Relaxed structures from a DFT study of the fcc Cu(111) / C54 TiSi2(001) junction

They can include metastable forms and reference structures, such as a clean host or a free molecule. Learned potentials proposed many of the starting structures, and made any amorphous part.

The stack (66 Cu, 40 Si and 20 Ti atoms), relaxed in r2SCAN under constraints:
126
Lattice="9.3369 0 0 -4.6684 8.0614 0 0 0 33" pbc="T T F"
Cu 5.372 0.195 6.5
Cu 2.859 0.815 6.5
Cu 0.345 1.435 6.5
Cu 7.168 2.056 6.5
Cu 4.654 2.676 6.5
Cu 2.14 3.296 6.5
Cu -0.373 3.916 6.5
Cu 6.45 4.536 6.5
Cu 3.936 5.156 6.5
Cu 1.422 5.776 6.5
Cu -1.092 6.396 6.5
Cu -3.605 7.016 6.5
Cu 3.218 7.636 6.5
Cu 1.425 0.404 8.53
Cu 8.248 1.024 8.53
Cu 5.734 1.644 8.53
Cu 3.221 2.265 8.53
Cu 0.707 2.885 8.53
Cu -1.807 3.505 8.53
Cu 5.016 4.125 8.53
Cu 2.502 4.745 8.53
Cu -0.011 5.365 8.53
Cu -2.525 5.985 8.53
Cu 4.298 6.605 8.53
Cu 1.784 7.225 8.53
Cu -0.73 7.845 8.53
Cu 9.303 0.011 10.543
Cu 6.815 0.581 10.461
Cu 4.282 1.276 10.549
Cu -0.71 2.49 10.52
Cu 5.353 5.595 10.538
Cu 0.351 6.784 10.542
Cu -2.122 7.46 10.497
Cu 1.791 1.859 10.63
Cu 6.059 3.114 10.587
Cu 3.548 3.681 10.642
Cu 1.091 4.302 10.621
Cu -1.47 4.92 10.551
Cu 2.846 6.177 10.556
Cu 5.409 0.278 12.43
Cu 7.197 1.931 12.398
Cu -3.486 7.148 12.439
Cu -1.136 6.356 12.502
Cu 0.306 1.478 12.596
Cu -0.391 3.918 12.616
Cu 6.362 4.673 12.619
Cu 3.899 5.166 12.569
Cu 1.417 5.786 12.636
Cu 3.178 7.629 12.578
Cu 2.931 0.808 12.651
Cu 4.72 2.693 12.83
Cu 2.117 3.228 13.015
Cu 7.142 3.155 14.277
Cu 4.626 6.756 14.312
Cu 0.129 7.172 14.31
Cu 1.302 0.988 14.744
Cu 8.287 0.979 14.749
Cu 3.733 4.079 14.726
Cu 5.934 1.204 14.761
Cu -0.963 5.106 14.815
Cu -2.225 7.081 14.788
Cu 3.615 1.382 14.91
Cu 0.17 3.007 14.897
Cu 1.456 4.934 14.921
Cu 2.407 7.039 14.995
Cu 5.933 4.975 15.124
Si 2.495 0.34 16.828
Ti 2.429 2.993 16.83
Ti 7.151 3.074 16.836
Ti 4.802 7.047 16.823
Ti 0.175 7.096 16.823
Si 7.18 0.402 16.86
Si 0.093 1.662 16.851
Si 4.838 1.771 16.871
Si 4.731 4.261 16.926
Si 0.173 4.359 16.884
Si 2.477 5.685 16.91
Si -2.151 5.823 16.887
Ti 1.314 1.028 18.994
Ti 5.977 1.01 19.013
Si -1.025 2.313 19.011
Si 3.646 2.321 19.013
Si 1.313 3.753 19.021
Si 5.978 3.759 19.03
Ti -1.025 5.046 19.01
Ti 3.644 5.062 19.041
Si 1.313 6.348 19.007
Si -3.362 6.364 19.005
Si -1.024 7.78 18.999
Si 3.644 7.786 19.006
Si 0.145 0.309 21.151
Si 4.807 0.303 21.159
Si 2.475 1.735 21.159
Si 7.147 1.734 21.159
Ti 0.142 3.035 21.166
Ti 4.81 3.036 21.169
Si -2.192 4.336 21.165
Si 2.474 4.334 21.17
Si 0.143 5.768 21.158
Si 4.819 5.77 21.17
Ti -2.19 7.067 21.161
Ti 2.479 7.066 21.165
Ti 3.644 1.021 23.319
Ti 8.312 1.021 23.319
Si 1.309 2.329 23.319
Si 5.978 2.329 23.319
Si -1.025 3.743 23.319
Si 3.644 3.743 23.319
Ti 1.309 5.052 23.319
Ti 5.978 5.052 23.319
Si -1.025 6.36 23.319
Si 3.644 6.36 23.319
Si -3.359 7.774 23.319
Si 1.309 7.774 23.319
Si 2.477 0.314 25.462
Si 7.145 0.314 25.462
Si 0.142 1.728 25.462
Si 4.811 1.728 25.462
Ti 2.477 3.036 25.462
Ti 7.145 3.036 25.462
Si 0.142 4.345 25.462
Si 4.811 4.345 25.462
Si -2.192 5.759 25.462
Si 2.477 5.759 25.462
Ti 0.142 7.067 25.462
Ti 4.811 7.067 25.462

One of the parted halves (65 Cu atoms), relaxed in r2SCAN with the first 26 atoms held:
65
Lattice="9.3369 0 0 -4.6684 8.0614 0 0 0 33" pbc="T T F"
Cu 5.372 0.195 6.5
Cu 2.859 0.815 6.5
Cu 0.345 1.435 6.5
Cu 7.168 2.056 6.5
Cu 4.654 2.676 6.5
Cu 2.14 3.296 6.5
Cu -0.373 3.916 6.5
Cu 6.45 4.536 6.5
Cu 3.936 5.156 6.5
Cu 1.422 5.776 6.5
Cu -1.092 6.396 6.5
Cu -3.605 7.016 6.5
Cu 3.218 7.636 6.5
Cu 1.425 0.404 8.53
Cu 8.248 1.024 8.53
Cu 5.734 1.644 8.53
Cu 3.221 2.265 8.53
Cu 0.707 2.885 8.53
Cu -1.807 3.505 8.53
Cu 5.016 4.125 8.53
Cu 2.502 4.745 8.53
Cu -0.011 5.365 8.53
Cu -2.525 5.985 8.53
Cu 4.298 6.605 8.53
Cu 1.784 7.225 8.53
Cu -0.73 7.845 8.53
Cu 6.812 0.616 10.555
Cu 4.299 1.236 10.555
Cu 1.785 1.856 10.555
Cu -0.729 2.476 10.555
Cu 6.094 3.097 10.555
Cu 3.579 3.717 10.555
Cu 1.066 4.337 10.556
Cu -1.448 4.957 10.555
Cu 5.375 5.577 10.555
Cu 2.862 6.196 10.556
Cu 0.348 6.817 10.556
Cu -2.166 7.437 10.555
Cu 4.657 8.057 10.556
Cu 5.378 0.209 12.581
Cu 2.864 0.827 12.58
Cu 0.35 1.449 12.581
Cu 7.172 2.068 12.581
Cu 4.658 2.689 12.58
Cu 2.144 3.308 12.581
Cu -0.371 3.929 12.581
Cu 6.453 4.549 12.58
Cu 3.94 5.168 12.581
Cu 1.425 5.789 12.581
Cu -1.089 6.41 12.581
Cu -3.603 7.03 12.582
Cu 3.221 7.648 12.582
Cu 1.427 0.418 14.583
Cu 8.25 1.037 14.585
Cu 5.736 1.657 14.584
Cu 3.224 2.277 14.583
Cu 0.707 2.897 14.581
Cu -1.806 3.517 14.583
Cu 5.018 4.137 14.584
Cu 2.504 4.758 14.582
Cu -0.01 5.378 14.584
Cu -2.524 5.998 14.583
Cu 4.3 6.618 14.585
Cu 1.785 7.238 14.584
Cu -0.728 7.858 14.584

One of the parted halves (40 Si and 20 Ti atoms), relaxed in r2SCAN with the first 24 atoms held:
60
Lattice="9.3369 0 0 -4.6684 8.0614 0 0 0 33" pbc="T T F"
Si 2.587 1.105 23.239
Si 7.255 1.105 23.239
Ti 0.253 2.414 23.239
Ti 4.921 2.414 23.239
Si -2.081 3.722 23.239
Si 2.587 3.722 23.239
Si 0.253 5.136 23.239
Si 4.921 5.136 23.239
Ti -2.081 6.444 23.239
Ti 2.587 6.444 23.239
Si -4.416 7.753 23.239
Si 0.253 7.753 23.239
Ti 1.42 0.398 25.382
Ti 6.088 0.398 25.382
Si -0.914 1.707 25.382
Si 3.754 1.707 25.382
Si 1.42 3.12 25.382
Si 6.088 3.12 25.382
Ti -0.914 4.429 25.382
Ti 3.754 4.429 25.382
Si -3.248 5.737 25.382
Si 1.42 5.737 25.382
Si -0.914 7.151 25.382
Si 3.754 7.151 25.382
Ti 1.326 0.376 16.767
Ti 5.993 0.38 16.767
Si 3.636 1.735 16.751
Si 8.306 1.735 16.752
Si 1.54 3.093 16.751
Si 6.204 3.093 16.753
Ti -0.818 4.448 16.77
Ti 3.849 4.453 16.767
Si -3.11 5.7 16.78
Si 1.55 5.703 16.779
Si -1.043 7.187 16.778
Si 3.616 7.19 16.78
Si 0.228 1.13 18.93
Si 4.896 1.132 18.931
Si 0.28 3.694 18.931
Si 4.946 3.697 18.93
Si -2.064 5.135 18.937
Si 2.604 5.136 18.935
Ti 0.253 6.443 18.893
Ti 4.921 6.445 18.89
Si -2.097 7.753 18.934
Si 2.568 7.754 18.936
Ti 2.588 2.413 18.967
Ti 7.256 2.414 18.967
Ti 3.747 0.402 21.086
Ti 8.415 0.402 21.086
Si 1.411 1.691 21.093
Si 6.079 1.691 21.093
Si -0.905 3.136 21.093
Si 3.764 3.136 21.094
Ti 1.428 4.426 21.086
Ti 6.096 4.426 21.086
Si -0.903 5.734 21.076
Si 3.766 5.735 21.074
Si -3.26 7.154 21.074
Si 1.409 7.154 21.076
